Relaxed structures: Fm-3m Rh(110) on Pm-3m Ca3BiN(110)

3 cells of Rh(110) on 1 of Ca3BiN(110), with [1-1-2] along [001]; the film is strained by +4.9% and +4.9% in the plane and −2.3% along its normal. The learned potential PET-MAD placed the film on the substrate, for up to three pairs of terminations. DFT then relaxed up to 6 Å on each side of the interface, with the rest of the substrate held and the rest of the film rigid, and the same atoms of each slab alone.

The interface (Bi7Ca21N7Rh27), relaxed in r2SCAN+rVV10:
62
Lattice="4.8769 0 0 0 6.897 0 0 0 48" pbc="T T F"
Ca 2.435 5.337 6.718
Ca 0.001 3.282 8.037
N 2.434 3.603 8.076
Bi 4.875 6.813 8.07
Ca 2.44 1.623 9.6
Ca 2.439 5.089 9.908
Ca 0.001 0.014 11.491
N 2.437 0.005 11.508
Bi 4.874 3.398 11.506
Ca 2.438 1.724 13.199
Ca 2.438 5.173 13.199
Bi 0 0 14.923
Ca 0 3.449 14.923
N 2.438 3.449 14.923
Ca 2.438 1.724 16.647
Ca 2.438 5.173 16.647
Ca 0 0 18.372
N 2.438 0 18.372
Bi 0 3.449 18.372
Ca 2.438 1.724 20.096
Ca 2.438 5.173 20.096
Bi 0 0 21.82
Ca 0 3.449 21.82
N 2.438 3.449 21.82
Ca 2.438 1.724 23.544
Ca 2.438 5.173 23.544
Ca 4.874 0.018 25.236
Bi 4.87 3.41 25.28
N 2.437 6.874 25.263
Ca 2.431 5.043 26.826
Ca 2.402 1.682 27.143
Bi 4.805 0.052 28.507
N 2.436 3.553 28.82
Ca 0.005 3.331 29.119
Ca 2.306 5.729 29.754
Rh 2.552 3.066 30.859
Rh 0.93 1.014 31.059
Rh 4.518 5.659 31.133
Rh 0.148 3.27 32.243
Rh 3.43 0.94 32.262
Rh 1.904 5.437 32.389
Rh 2.642 3.173 33.527
Rh 1.04 0.904 33.583
Rh 4.284 5.51 33.611
Rh 3.45 0.917 34.923
Rh 0.203 3.197 34.916
Rh 1.861 5.492 34.969
Rh 1.027 0.901 36.215
Rh 2.653 3.2 36.215
Rh 4.278 5.499 36.215
Rh 3.463 0.9 37.49
Rh 0.212 3.199 37.49
Rh 1.838 5.498 37.49
Rh 1.037 0.905 38.825
Rh 2.663 3.204 38.825
Rh 4.289 5.503 38.825
Rh 3.469 0.898 40.176
Rh 0.218 3.197 40.176
Rh 1.844 5.496 40.176
Rh 1.031 0.895 41.3
Rh 2.656 3.194 41.3
Rh 4.282 5.493 41.3

The strained slab of Fm-3m Rh(110) alone (Rh27), relaxed in r2SCAN+rVV10:
27
Lattice="4.8769 0 0 0 6.897 0 0 0 24" pbc="T T F"
Rh 1.018 0.874 6.934
Rh 2.644 3.173 6.934
Rh 4.271 5.473 6.934
Rh 3.456 0.875 8.058
Rh 0.205 3.174 8.058
Rh 1.831 5.473 8.059
Rh 1.018 0.875 9.4
Rh 2.644 3.174 9.4
Rh 4.269 5.472 9.4
Rh 3.457 0.874 10.732
Rh 0.206 3.173 10.732
Rh 1.832 5.472 10.732
Rh 1.017 0.874 12.006
Rh 2.643 3.173 12.006
Rh 4.268 5.472 12.006
Rh 3.454 0.873 13.282
Rh 0.202 3.172 13.282
Rh 1.828 5.471 13.282
Rh 1.027 0.879 14.617
Rh 2.653 3.178 14.617
Rh 4.279 5.477 14.617
Rh 3.459 0.872 15.968
Rh 0.208 3.171 15.968
Rh 1.834 5.47 15.968
Rh 1.021 0.869 17.092
Rh 2.646 3.167 17.092
Rh 4.272 5.467 17.092
